Relaxed point defects in AlAgZn6Te2S6 (Cm)

Each is one defect in a periodic cell, named by the atoms that it adds and removes. Nearby atoms may have rearranged, and its site needn't be the most stable one. Unless it was free, the lattice is the bulk crystal's, which may come from another functional.

One S vacancy (Ag3Al3S17Te6Zn18, charge +2), loosely relaxed in r2SCAN:
47
Lattice="-6.4563 -3.9996 -6.7874 6.5001 -3.9996 -6.8285 -0.0219 -7.9992 6.8079" pbc="T T T"
S -0.785 -8.03 -11.356
Zn 0.19 -6.163 -10.292
S 2.503 -6.004 -10.205
Zn 0.139 -9.892 -10.142
Zn -2.776 -6.382 -8.31
S -0.549 -6.265 -8.052
S -0.78 -9.779 -7.998
Zn 3.217 -6.168 -8.009
Ag -0.303 -11.998 -7.004
Al 0.067 -8.068 -6.807
S 2.394 -8.059 -6.801
Te -4.074 -7.843 -6.776
Te 2.526 -3.966 -6.752
Al 5.224 -4.011 -6.824
S -0.653 -7.994 -4.611
Zn -3.34 -11.969 -4.54
Zn 3.136 -7.999 -4.493
Te -0.74 -3.999 -4.474
Te -0.819 -11.999 -4.359
Zn 3.481 -12.002 -4.398
Zn -3.079 -7.972 -4.434
Te 5.677 -8.004 -4.415
Zn 3.242 -4.02 -4.246
Zn -3.144 -4.045 -3.83
S -3.966 -9.987 -3.431
S 2.533 -10.012 -3.446
Zn 0.23 -9.872 -3.442
Zn 0.154 -6.134 -3.328
S -4.011 -6.042 -3.274
S 2.477 -6.048 -3.332
Zn -2.806 -9.571 -1.538
Zn 3.279 -9.777 -1.279
S 5.606 -10.19 -1.238
S -0.575 -9.736 -1.239
S -0.839 -6.25 -1.214
S -0.926 -1.842 -1.23
Zn -3.214 -6.054 -1.056
Zn 3.31 -5.964 -1.142
Ag -0.429 -12.003 -0.329
Ag -0.343 -4.045 -0.233
Al 0.062 -7.933 -0.005
S 2.386 -7.929 -0.037
Te -4.075 -8.183 0.105
S -0.619 -7.987 2.217
S 2.462 -9.917 3.416
Zn 0.116 -9.863 3.499
Zn 0.139 -6.106 3.489

One S vacancy (Ag3Al3S17Te6Zn18, charge -2), relaxed in r2SCAN:
47
Lattice="-6.4563 -3.9996 -6.7874 6.5001 -3.9996 -6.8285 -0.0219 -7.9992 6.8079" pbc="T T T"
S -0.701 -8.104 -11.505
Zn 0.168 -9.93 -10.171
Zn 0.591 -6.436 -10.144
S -0.744 -6.349 -8.083
S -0.807 -9.873 -8.005
Zn -3.118 -5.944 -8.019
Ag -0.199 -12.055 -6.915
Ag -0.34 -4.139 -6.94
Te 2.412 -4.123 -6.863
Al -0.02 -8.089 -6.813
S 2.252 -8.095 -6.791
Te -4.03 -7.986 -6.731
S -0.733 -7.995 -4.582
Zn 2.955 -7.93 -4.558
Zn -3.284 -12.011 -4.49
Zn 3.373 -4.034 -4.496
Te 5.556 -8.016 -4.427
Te -1.158 -3.881 -4.353
Zn -3.164 -7.982 -4.308
Te -0.711 -12.169 -4.233
Zn 3.438 -12.01 -4.141
Zn -3.788 -3.531 -3.805
S 2.43 -9.829 -3.355
Zn 0.011 -6 -3.385
S 2.383 -5.939 -3.409
S -3.944 -10.037 -3.343
Zn 0.121 -9.891 -3.341
S -4.014 -6.043 -3.252
Zn 3.657 -13.159 -2.118
S -0.676 -1.789 -1.283
S 5.665 -10.248 -1.234
Zn 3.24 -9.964 -1.18
S -0.751 -9.803 -1.168
S -0.836 -6.259 -1.215
Zn 3.284 -6.023 -1.24
Zn -3.155 -10.11 -1.124
Zn -3.285 -6.005 -1.041
Ag -0.307 -4.03 -0.228
S -4.119 -12.033 -0.09
Al 0.065 -7.994 -0.059
S 2.424 -7.967 -0.052
Te -3.967 -8.116 0.254
S -0.503 -7.949 2.138
S 2.523 -10.023 3.351
Zn 0.204 -9.884 3.36
Zn 0.156 -6.099 3.458
Al 0.037 -8.034 6.723

One S vacancy (Ag3Al3S17Te6Zn18, charge +1, atomic moments summing to 0.6 μB), loosely relaxed in r2SCAN:
47
Lattice="-6.4563 -3.9996 -6.7874 6.5001 -3.9996 -6.8285 -0.0219 -7.9992 6.8079" pbc="T T T"
S -0.797 -8.011 -11.367
Zn 0.175 -6.125 -10.312
Zn 0.104 -9.86 -10.107
Zn -2.776 -6.443 -8.238
S -0.535 -6.263 -8.073
S -0.796 -9.756 -7.975
Zn 3.233 -6.157 -8.031
Ag -0.255 -11.988 -7.031
Al 0.141 -8.052 -6.834
S 2.457 -8.032 -6.818
Al 5.199 -4.011 -6.829
Te 2.508 -3.988 -6.736
Te -3.956 -7.861 -6.579
S -0.525 -7.972 -4.665
Zn -3.376 -12.087 -4.511
Zn 3.453 -11.995 -4.478
Zn 3.125 -7.988 -4.484
Te -0.757 -4.013 -4.471
Te -0.838 -11.981 -4.401
Te 5.666 -7.993 -4.392
Zn 3.245 -4.065 -4.218
Zn -2.99 -8.006 -4.136
Zn -3.166 -3.965 -3.842
S 2.529 -10.027 -3.48
Zn 0.232 -9.86 -3.467
S 2.471 -13.926 -3.408
S -4.149 -10.262 -3.402
Zn 0.161 -6.143 -3.327
S 2.488 -6.059 -3.272
S -4.077 -5.905 -3.261
S 2.481 -2.02 -3.333
Zn -2.735 -9.216 -1.904
Zn 3.229 -9.797 -1.301
S -0.583 -9.742 -1.272
S 5.546 -10.18 -1.226
S -0.809 -6.21 -1.202
S -0.907 -1.848 -1.22
Zn -3.199 -6.036 -1.084
Zn 3.293 -5.973 -1.06
Ag -0.461 -11.996 -0.338
Ag -0.204 -4.026 -0.198
Te -4.049 -8.202 0.021
Al 0.051 -7.954 -0.046
S 2.373 -7.981 -0.029
S -0.666 -8.044 2.168
Zn 0.115 -9.874 3.493
Zn 0.036 -6.178 3.481

One S vacancy (Ag3Al3S17Te6Zn18, charge -1, atomic moments summing to 0.6 μB), relaxed in r2SCAN:
47
Lattice="-6.4563 -3.9996 -6.7874 6.5001 -3.9996 -6.8285 -0.0219 -7.9992 6.8079" pbc="T T T"
S -0.617 -8.069 -11.493
Zn 0.129 -9.94 -10.135
Zn 0.558 -6.393 -10.1
Zn 3.371 -5.44 -8.978
S -0.729 -6.347 -8.067
Zn -3.115 -5.946 -8.065
S -0.826 -9.864 -7.98
Ag -0.318 -4.111 -6.97
Ag -0.21 -12.026 -6.895
Te 2.435 -4.126 -6.897
Al -0.014 -8.092 -6.794
S 2.265 -8.1 -6.787
Te -4.039 -7.958 -6.749
S -0.713 -8.016 -4.564
Zn 2.992 -7.949 -4.559
Zn -3.29 -12.007 -4.484
Te 5.581 -8.013 -4.463
Zn 3.422 -4.078 -4.497
Te -1.122 -3.919 -4.379
Zn -3.142 -7.945 -4.335
Te -0.706 -12.161 -4.218
Zn 3.518 -11.868 -4.223
Zn -3.683 -3.615 -3.664
S -3.924 -10.006 -3.363
Zn 0.016 -6.032 -3.359
S 2.389 -5.965 -3.414
Zn 0.146 -9.902 -3.318
S 2.481 -9.872 -3.333
S -4.041 -6.003 -3.224
S -0.825 -1.742 -1.351
S 5.679 -10.206 -1.235
S -0.744 -9.787 -1.158
S -0.833 -6.228 -1.183
Zn 3.264 -6.017 -1.236
Zn -3.138 -10.126 -1.149
Zn 3.282 -9.937 -1.141
Zn -3.263 -6.01 -1.014
Ag -0.314 -3.937 -0.286
S -4.139 -12.05 -0.159
Al 0.035 -7.98 -0.034
S 2.398 -7.964 -0.033
Te -3.98 -8.14 0.245
S -0.549 -7.954 2.194
S 2.521 -10.049 3.307
Zn 0.207 -9.93 3.383
Zn 0.181 -6.065 3.468
Al 0.02 -8.028 6.675

One Te vacancy (Ag3Al3S18Te5Zn18, charge +2), loosely relaxed in r2SCAN:
47
Lattice="-6.4563 -3.9996 -6.7874 6.5001 -3.9996 -6.8285 -0.0219 -7.9992 6.8079" pbc="T T T"
S -0.709 -8.005 -11.394
Zn 0.163 -6.107 -10.166
S 2.507 -6.02 -10.213
Zn 0.194 -9.905 -10.133
Zn 3.432 -6.483 -8.2
S -0.782 -9.76 -8.015
S -0.729 -6.214 -8.013
Zn -3.135 -5.914 -7.97
Ag -0.29 -12.033 -7.098
Al -0.013 -8 -6.813
S 2.36 -7.999 -6.823
Al 6.438 -4.005 -6.816
Te -4.039 -7.968 -6.746
S -0.667 -7.988 -4.59
Zn -3.358 -4.024 -4.558
Zn -3.357 -11.98 -4.465
Zn 3.115 -8.028 -4.528
Te -0.757 -3.991 -4.469
Te -0.821 -11.999 -4.426
Zn 3.421 -12.008 -4.392
Te 5.653 -8.002 -4.412
Zn -3.138 -8.005 -4.349
Zn 3.466 -3.996 -3.936
S -4.003 -10.023 -3.351
S 2.47 -10.005 -3.378
Zn 0.119 -9.878 -3.364
S -3.975 -5.96 -3.362
S 2.489 -6.021 -3.408
Zn 0.136 -6.112 -3.347
Zn 3.431 -9.489 -1.388
S 5.585 -10.277 -1.223
Zn -3.16 -10.051 -1.181
S -0.75 -9.79 -1.204
S -0.785 -6.234 -1.21
Zn -3.145 -5.995 -1.181
Zn 3.305 -6.012 -1.183
S -0.89 -1.748 -1.186
Ag -0.372 -12.003 -0.292
Ag -0.306 -3.995 -0.252
S -4.193 -11.999 -0.018
Al -0.021 -8.005 -0.024
S 2.347 -7.986 -0.004
Te -4.05 -8.012 0.071
S -0.66 -8 2.209
S 2.448 -9.98 3.414
Zn 0.095 -9.878 3.476
Zn 0.121 -6.12 3.468

One Te vacancy (Ag3Al3S18Te5Zn18, charge -2), loosely relaxed in r2SCAN:
47
Lattice="-6.4563 -3.9996 -6.7874 6.5001 -3.9996 -6.8285 -0.0219 -7.9992 6.8079" pbc="T T T"
S -0.574 -8.046 -11.504
S 2.548 -6.139 -10.292
Zn 0.122 -9.869 -10.202
Zn 0.192 -6.229 -10.224
Zn -2.942 -5.942 -8.054
S -0.816 -9.806 -8.023
S -0.61 -6.171 -7.972
Zn 3.079 -5.568 -8.011
Ag -0.355 -12.102 -7.041
Al -0.009 -8.054 -6.818
Te -3.99 -7.929 -6.828
Ag 1.256 -4.161 -6.791
Al -6.353 -4.103 -6.827
S 2.295 -8.058 -6.74
Te -0.612 -4.05 -4.66
S -0.729 -8.103 -4.57
Zn -3.237 -4.024 -4.645
Zn -3.494 -11.751 -4.46
Te -0.908 -12.039 -4.359
Zn 3.242 -12.039 -4.356
Zn 2.98 -8.158 -4.364
Te 5.572 -8.045 -4.396
Zn -3.158 -7.947 -4.392
S 2.374 -6.183 -3.39
S -3.976 -5.922 -3.403
S -4.025 -9.854 -3.26
Zn 0.101 -6.188 -3.323
S 2.482 -10.157 -3.163
Zn 0.145 -9.974 -3.23
Zn 3.202 -6.085 -1.267
S 5.625 -10.389 -1.196
S -0.931 -6.22 -1.217
S -0.88 -1.816 -1.182
Zn -3.026 -10.037 -1.13
Zn -3.297 -5.896 -1.147
Zn 3.298 -10.982 -0.971
S -0.667 -9.89 -1.029
Ag -0.259 -4.025 -0.203
S -4.021 -12.024 -0.099
Al -0.083 -7.941 0.02
Te -4.106 -8.032 0.055
S 2.17 -7.755 0.121
Zn 2.994 -10.55 1.388
S -0.804 -7.996 2.242
Zn 0.013 -9.91 3.501
S 2.339 -9.704 3.5
Zn 0.071 -6.143 3.51

One Te vacancy (Ag3Al3S18Te5Zn18, charge +1, atomic moments summing to 0.4 μB), loosely relaxed in r2SCAN:
47
Lattice="-6.4563 -3.9996 -6.7874 6.5001 -3.9996 -6.8285 -0.0219 -7.9992 6.8079" pbc="T T T"
S -0.824 -7.985 -11.449
Zn 0.146 -9.825 -10.191
Zn 0.081 -6.116 -10.154
S 2.478 -6.059 -10.221
Zn 3.312 -6.326 -8.094
S -0.773 -9.72 -8.04
Zn -2.996 -5.921 -8.011
S -0.587 -6.006 -7.884
Ag -0.26 -12.01 -7.105
S 2.342 -8.017 -6.796
Te -4.008 -7.944 -6.778
Al -0.032 -7.941 -6.824
Al 6.424 -4 -6.809
Ag 1.083 -3.972 -6.726
S -0.714 -8.028 -4.591
Zn -3.321 -4.012 -4.633
Te -0.697 -4 -4.578
Zn 3.03 -3.956 -4.553
Zn -3.434 -11.96 -4.482
Zn 3.077 -8.005 -4.453
Te -0.881 -11.99 -4.449
Zn 3.36 -12.012 -4.38
Te 5.626 -7.987 -4.416
Zn -3.183 -7.994 -4.34
S 2.433 -10.039 -3.352
S 2.402 -6.004 -3.446
S -3.987 -5.918 -3.397
S -4.011 -10.007 -3.303
Zn 0.07 -9.904 -3.299
Zn 0.06 -6.144 -3.346
Zn 3.326 -5.959 -1.289
S 5.528 -10.269 -1.191
Zn 3.216 -9.815 -1.194
S -0.827 -6.275 -1.211
Zn -3.188 -5.998 -1.211
S -0.923 -1.771 -1.175
Zn -3.055 -10.097 -1.14
S -0.654 -9.992 -1.058
Ag -0.283 -4.031 -0.254
S -4.203 -12.011 -0.052
Al -0.048 -8.067 -0.028
S 2.304 -7.98 -0.032
Te -4.048 -8.045 0.051
S -0.706 -7.976 2.217
S 2.414 -9.954 3.429
Zn 0.061 -9.869 3.478
Zn 0.084 -6.1 3.509

One Te vacancy (Ag3Al3S18Te5Zn18, charge -1, atomic moments summing to 0.6 μB), loosely relaxed in r2SCAN:
47
Lattice="-6.4563 -3.9996 -6.7874 6.5001 -3.9996 -6.8285 -0.0219 -7.9992 6.8079" pbc="T T T"
S -0.602 -8.009 -11.471
Zn 0.149 -9.84 -10.19
Zn 0.195 -6.175 -10.236
S 2.557 -6.094 -10.248
S -0.791 -9.752 -8.026
Zn -2.954 -5.933 -8.037
S -0.569 -6.1 -7.947
Zn 3.101 -5.767 -7.938
Ag -0.369 -12.064 -7.052
Ag 1.147 -4.215 -6.908
Al 0.016 -8.014 -6.809
S 2.347 -7.976 -6.759
Te -3.971 -7.94 -6.825
Al -6.391 -4.069 -6.793
S -0.701 -8.062 -4.569
Zn -3.241 -4.011 -4.63
Te -0.614 -4.031 -4.636
Zn -3.501 -11.797 -4.473
Te -0.918 -12.015 -4.371
Zn 3.271 -12.036 -4.402
Te 5.613 -8.028 -4.386
Zn -3.157 -7.948 -4.385
Zn 3.036 -8.119 -4.333
S 2.409 -6.142 -3.394
S -3.956 -5.909 -3.397
S -4.023 -9.886 -3.274
Zn 0.132 -9.946 -3.253
Zn 0.14 -6.17 -3.306
S 2.476 -10.163 -3.193
Zn 3.218 -6.099 -1.258
S 5.567 -10.364 -1.168
S -0.89 -6.232 -1.203
Zn -3.255 -5.878 -1.152
Zn -3.027 -10.038 -1.14
S -0.924 -1.795 -1.146
Zn 3.238 -10.932 -1.046
S -0.663 -9.916 -1.042
Ag -0.237 -4.023 -0.209
S -4.055 -12.019 -0.096
Te -4.113 -8.012 0.022
Al -0.049 -7.977 0.01
S 2.231 -7.896 0.08
Zn 2.771 -10.849 1.442
S -0.783 -7.978 2.235
Zn -0.024 -9.879 3.517
S 2.332 -9.776 3.457
Zn 0.068 -6.133 3.538

One Ag vacancy (Ag2Al3S18Te6Zn18, charge -1), loosely relaxed in r2SCAN:
47
Lattice="-6.4563 -3.9996 -6.7874 6.5001 -3.9996 -6.8285 -0.0219 -7.9992 6.8079" pbc="T T T"
S -0.631 -7.998 -11.413
Zn 0.14 -9.988 -10.188
Zn 0.166 -6.121 -10.152
S 2.514 -6.016 -10.171
S -0.802 -9.769 -8.035
S -0.798 -6.245 -8.011
Zn 3.427 -6.064 -7.997
Zn -3.187 -6.008 -7.95
Ag -0.233 -11.99 -7.037
S 2.366 -7.998 -6.853
Te -4.241 -7.993 -6.763
Al 0.024 -8.013 -6.841
Te 2.486 -4.006 -6.771
S -0.674 -7.989 -4.607
Zn -3.412 -11.997 -4.488
Zn -3.157 -7.997 -4.453
Zn 3.168 -7.996 -4.512
Zn -3.4 -4.007 -4.501
Te -0.843 -11.993 -4.391
Zn 3.372 -11.997 -4.355
Te -0.84 -4.011 -4.378
Zn 3.36 -4.003 -4.363
S -4.009 -10.009 -3.359
S 2.488 -9.964 -3.38
S -3.99 -5.984 -3.353
S 2.491 -6.031 -3.384
S 2.476 -1.983 -3.378
Zn 0.141 -9.869 -3.338
Zn 0.133 -6.12 -3.261
S 5.682 -10.215 -1.246
Zn -3.18 -10.048 -1.172
Zn 3.314 -9.92 -1.191
S -0.794 -9.769 -1.19
Zn 3.265 -5.975 -1.167
Zn -3.068 -5.925 -1.183
S -0.722 -6.118 -1.098
S -0.723 -1.887 -1.094
Ag -0.259 -12.021 -0.212
S -4.141 -11.99 -0.016
Al -0.034 -7.967 -0.021
S 2.336 -7.998 -0.023
Te -4.015 -7.971 0.069
Te -0.803 -3.995 2.111
S -0.675 -8.016 2.237
Zn 0.077 -6.02 3.416
Zn 0.099 -9.907 3.557
Al -0.053 -8.024 6.756

One Zn vacancy (Ag3Al3S18Te6Zn17, charge -2), loosely relaxed in r2SCAN:
47
Lattice="-6.4563 -3.9996 -6.7874 6.5001 -3.9996 -6.8285 -0.0219 -7.9992 6.8079" pbc="T T T"
S -0.427 -7.972 -11.459
Zn 0.14 -9.852 -10.225
Zn 0.186 -6.127 -10.192
S 2.536 -5.992 -10.14
S -0.802 -9.775 -8.062
Zn -3.119 -5.916 -8.106
S -0.734 -6.194 -8.017
Zn 3.279 -5.856 -7.919
Ag -0.294 -12.012 -7.052
Al -0.016 -8.014 -6.866
Te -3.985 -7.981 -6.827
S 2.323 -8.004 -6.837
Te 2.7 -3.991 -6.342
S -0.709 -8.027 -4.632
Zn -3.464 -11.968 -4.484
Zn 2.991 -8.071 -4.473
Zn -3.402 -3.979 -4.502
Te -0.882 -11.998 -4.401
Zn 3.334 -12.013 -4.363
Zn -3.147 -7.966 -4.414
Te 5.577 -8.005 -4.436
Te -0.855 -4.004 -4.406
S -3.993 -9.943 -3.377
S 2.37 -6.179 -3.391
S -3.995 -5.984 -3.367
S 2.462 -10.061 -3.315
Zn 0.123 -9.899 -3.341
Zn 0.112 -6.151 -3.331
S 5.698 -10.254 -1.252
Zn 3.235 -6.099 -1.298
Zn -3.14 -10.065 -1.196
S -0.771 -9.815 -1.173
S -0.857 -6.24 -1.191
Zn -3.218 -5.913 -1.161
S -0.791 -1.749 -1.189
Zn 3.241 -10.099 -1.089
Ag 0.072 -12.029 -0.206
Ag -0.254 -3.998 -0.238
Al -6.402 -11.994 -0.004
S -4.044 -11.989 -0.048
Al -0.028 -8.002 -0.02
S 2.299 -7.993 -0.017
Te -4.049 -8.019 0.06
S -0.726 -7.987 2.195
S 2.38 -9.842 3.42
Zn 0.119 -6.103 3.45
Zn 0.12 -9.873 3.501

One Zn vacancy (Ag3Al3S18Te6Zn17, charge -1, atomic moments summing to 0.7 μB), loosely relaxed in r2SCAN:
47
Lattice="-6.4563 -3.9996 -6.7874 6.5001 -3.9996 -6.8285 -0.0219 -7.9992 6.8079" pbc="T T T"
S -0.488 -7.977 -11.469
Zn 0.151 -9.838 -10.231
Zn 0.199 -6.143 -10.22
S 2.561 -6.021 -10.144
S -0.791 -9.776 -8.066
Zn -3.103 -5.92 -8.107
S -0.708 -6.191 -8.026
Zn 3.25 -5.926 -7.903
Ag -0.289 -12.015 -7.058
Al -0.019 -8.025 -6.857
Te -3.989 -7.983 -6.835
S 2.321 -8.023 -6.834
Te 2.685 -4.011 -6.29
S -0.721 -8.034 -4.627
Zn -3.361 -3.973 -4.557
Zn -3.465 -11.938 -4.484
Zn 3.01 -8.075 -4.473
Te -0.881 -12.008 -4.405
Zn 3.328 -12.017 -4.367
Zn -3.157 -7.959 -4.413
Te 5.595 -7.994 -4.442
Te -0.755 -3.987 -4.416
S -4.011 -9.93 -3.37
Zn 0.113 -9.904 -3.354
S 2.38 -6.189 -3.388
S -3.97 -5.945 -3.39
S 2.457 -10.065 -3.322
Zn 0.129 -6.192 -3.327
Zn 3.249 -6.107 -1.297
S 5.654 -10.258 -1.227
Zn -3.144 -10.053 -1.203
S -0.761 -9.816 -1.168
S -0.859 -6.237 -1.202
Zn -3.23 -5.924 -1.173
S -0.829 -1.749 -1.159
Zn 3.209 -10.086 -1.102
Ag 0.053 -12.031 -0.206
Ag -0.243 -4.002 -0.243
S -4.045 -11.986 -0.062
Al -6.402 -11.99 0.006
Al -0.031 -7.991 -0.01
S 2.3 -8.005 -0.02
Te -4.063 -8.018 0.056
S -0.737 -7.976 2.207
S 2.382 -9.811 3.431
Zn 0.125 -9.81 3.542
Zn 0.093 -6.089 3.468

One Al vacancy (Ag3Al2S18Te6Zn18, charge -3), loosely relaxed in r2SCAN:
47
Lattice="-6.4563 -3.9996 -6.7874 6.5001 -3.9996 -6.8285 -0.0219 -7.9992 6.8079" pbc="T T T"
S -0.689 -7.999 -11.263
S 2.481 -6.037 -10.231
Zn 0.062 -9.818 -10.131
Zn 0.117 -6.211 -10.125
Zn 3.461 -6.01 -8.098
Zn -3.092 -5.848 -7.972
S -0.778 -9.823 -7.919
S -0.731 -6.211 -7.933
Ag -0.304 -12.132 -7.039
S 2.34 -8.005 -6.855
Te -4.039 -7.959 -6.78
Al 0.005 -8.015 -6.814
Te 2.526 -3.988 -6.756
Zn -3.408 -3.996 -4.65
S -0.696 -8.002 -4.593
Zn -3.441 -11.994 -4.473
Zn 3.106 -8.023 -4.546
Te 5.661 -7.975 -4.515
Te -0.867 -12.015 -4.352
Zn 3.35 -12.025 -4.397
Zn -3.214 -7.99 -4.36
Te -0.838 -4.005 -4.378
Zn 3.47 -3.982 -4.345
S -4.024 -9.991 -3.358
S 2.464 -9.983 -3.407
S 2.479 -6.054 -3.373
S -4.036 -5.952 -3.375
S 2.47 -1.984 -3.376
Zn 0.134 -9.884 -3.346
Zn 0.147 -6.114 -3.347
Zn 0.108 -1.923 -3.181
S 5.668 -10.286 -1.233
Zn -3.147 -10.131 -1.154
Zn 3.451 -9.952 -1.249
S -0.766 -9.751 -1.202
S -0.805 -6.255 -1.21
Zn 3.298 -6.046 -1.173
Zn -3.194 -5.935 -1.197
S -0.817 -1.693 -1.166
Ag -0.358 -3.949 -0.4
Ag -0.165 -11.956 -0.179
S -3.929 -11.995 -0.093
Te -4.045 -8.013 0.031
Al -0.007 -7.998 0.004
S 2.328 -7.992 -0.028
S -0.693 -8.011 2.2
Zn 0.032 -6.065 3.551

One interstitial S atom (Ag3Al3S19Te6Zn18, charge -2), loosely relaxed in r2SCAN:
49
Lattice="-6.4563 -3.9996 -6.7874 6.5001 -3.9996 -6.8285 -0.0219 -7.9992 6.8079" pbc="T T T"
S -0.946 -8 -11.237
Zn 0.118 -9.827 -10.111
Zn 0.204 -6.104 -10.143
S -0.519 -6.615 -8.072
Zn 3.188 -6.134 -7.992
S -0.693 -10.007 -7.947
Zn -3.786 -5.541 -7.853
Ag -0.106 -12.296 -7.2
Ag -0.05 -4.387 -6.97
Te -3.843 -7.877 -6.85
Al 0.161 -8.222 -6.831
S 2.486 -8.12 -6.798
Al 5.962 -4.081 -6.715
Te 2.546 -3.959 -6.742
S -4.806 -3.993 -6.454
Te -0.683 -12.024 -4.593
S -0.613 -8.043 -4.624
Zn 3.152 -7.991 -4.508
Zn -3.576 -4.018 -4.503
Te -0.992 -4.018 -4.473
Zn 3.437 -11.976 -4.402
Te 5.692 -7.965 -4.435
Zn -3.141 -7.913 -4.426
Zn 3.153 -3.949 -4.227
Zn -3.042 -11.999 -3.661
S 2.546 -9.983 -3.451
S 2.51 -13.971 -3.388
Zn 0.217 -9.915 -3.391
S -3.969 -9.841 -3.407
Zn 0.086 -6.101 -3.404
S 2.429 -6.042 -3.389
S -4.022 -5.979 -3.283
S -2.216 -12.038 -1.435
S 5.478 -10.35 -1.338
Zn -2.747 -9.886 -1.298
Zn 3.165 -9.778 -1.214
S -0.391 -9.562 -1.211
S -0.728 -6.083 -1.212
Zn 3.392 -6.019 -1.233
S -0.985 -1.859 -1.241
Zn -3.072 -6.01 -1.143
Ag -0.069 -3.915 -0.207
Al 0.224 -7.799 -0.078
Te -3.925 -8.11 0.033
S 2.503 -7.837 -0.049
S -0.633 -7.888 2.137
S 2.181 -9.98 3.414
Zn -0.113 -9.852 3.367
Zn 0.182 -6.08 3.504

One interstitial S atom (Ag3Al3S19Te6Zn18, charge -1, atomic moments summing to 0.7 μB), loosely relaxed in r2SCAN:
49
Lattice="-6.4563 -3.9996 -6.7874 6.5001 -3.9996 -6.8285 -0.0219 -7.9992 6.8079" pbc="T T T"
S -0.931 -7.999 -11.234
Zn 0.201 -6.11 -10.161
S 2.534 -6.01 -10.195
Zn 0.141 -9.845 -10.108
S -0.479 -6.473 -8.02
Zn 3.204 -6.143 -7.994
S -0.69 -9.908 -7.944
Zn -3.778 -5.616 -7.826
Ag -0.144 -12.234 -7.227
Al 0.176 -8.15 -6.804
S 2.496 -8.108 -6.795
Te -3.863 -7.923 -6.805
Al 6.018 -4.08 -6.706
Te 2.488 -3.992 -6.717
S -4.763 -3.999 -6.465
Te -0.695 -12.022 -4.599
S -0.612 -8.038 -4.61
Te -0.935 -4.014 -4.556
Zn 3.148 -8 -4.495
Zn -3.524 -4.035 -4.514
Zn 3.423 -12.014 -4.392
Te 5.688 -7.972 -4.413
Zn -3.115 -7.933 -4.386
Zn 3.173 -3.979 -4.194
Zn -3.105 -12.019 -3.825
S 2.555 -10.003 -3.438
S -3.986 -9.891 -3.406
Zn 0.234 -9.918 -3.416
Zn 0.098 -6.096 -3.404
S 2.44 -6.057 -3.354
S 2.22 -1.994 -3.369
S -3.998 -5.983 -3.287
S -2.265 -12.046 -1.445
S 5.481 -10.348 -1.303
Zn -2.827 -9.89 -1.297
Zn 3.174 -9.812 -1.203
S -0.419 -9.577 -1.226
S -0.723 -6.121 -1.217
Zn 3.394 -6.052 -1.196
S -0.976 -1.853 -1.225
Zn -3.07 -6.008 -1.138
Ag -0.098 -12.088 -0.413
Ag -0.103 -3.936 -0.196
Te -3.949 -8.097 0.041
S 2.504 -7.888 -0.009
Al 0.226 -7.82 -0.046
S -0.648 -7.903 2.146
Zn -0.107 -9.854 3.383
Zn 0.156 -6.092 3.508

One interstitial Te atom (Ag3Al3S18Te7Zn18, charge -2), loosely relaxed in r2SCAN:
49
Lattice="-6.4563 -3.9996 -6.7874 6.5001 -3.9996 -6.8285 -0.0219 -7.9992 6.8079" pbc="T T T"
S -1.13 -8.278 -11.46
Zn 0.359 -6.22 -10.514
Zn 0.028 -9.865 -10.219
Zn -2.824 -6.31 -8.518
S -0.541 -6.403 -8.297
S -0.761 -9.879 -8.006
Zn 3.486 -5.981 -7.799
Ag -0.254 -12.139 -7.046
Al 0.071 -8.072 -6.925
Te -3.957 -7.911 -6.941
S 2.405 -8 -6.823
Al 6.384 -3.992 -6.763
S -0.67 -7.997 -4.728
Zn -3.134 -7.648 -4.561
Zn 3.082 -8.104 -4.53
Zn 3.058 -4.414 -4.513
Te -0.922 -4.035 -4.533
Te -0.913 -12.026 -4.406
Te 5.634 -8.073 -4.437
Zn 3.513 -11.993 -4.321
Zn -3.421 -3.845 -4.151
Zn -3.472 -12.003 -4.078
S 2.416 -2.381 -3.701
S -3.934 -9.576 -3.644
S 2.472 -10.018 -3.393
Zn 0.147 -9.901 -3.449
Zn 0.049 -6.146 -3.412
S 2.355 -6.256 -3.306
S -4.095 -5.886 -3.291
Zn 0.163 -1.973 -3.346
S 2.741 -13.788 -3.103
Zn -3.006 -9.663 -1.479
Te -3.961 -12.032 -1.383
S 5.547 -10.295 -1.297
S -0.682 -9.685 -1.276
Zn 3.22 -9.941 -1.154
S -0.818 -6.222 -1.242
S -0.717 -1.816 -1.167
Zn 3.305 -6.121 -1.129
Zn -3.197 -5.94 -1.126
Ag -0.58 -12.11 -0.43
Ag -0.209 -4.054 -0.21
Te 2.196 -12.019 -0.066
Al 0.075 -7.952 -0.047
S 2.379 -7.985 0.039
Te -4.004 -7.958 0.131
S -5.022 -10.996 1.282
S -0.57 -7.993 2.191
Zn 0.256 -6.108 3.513
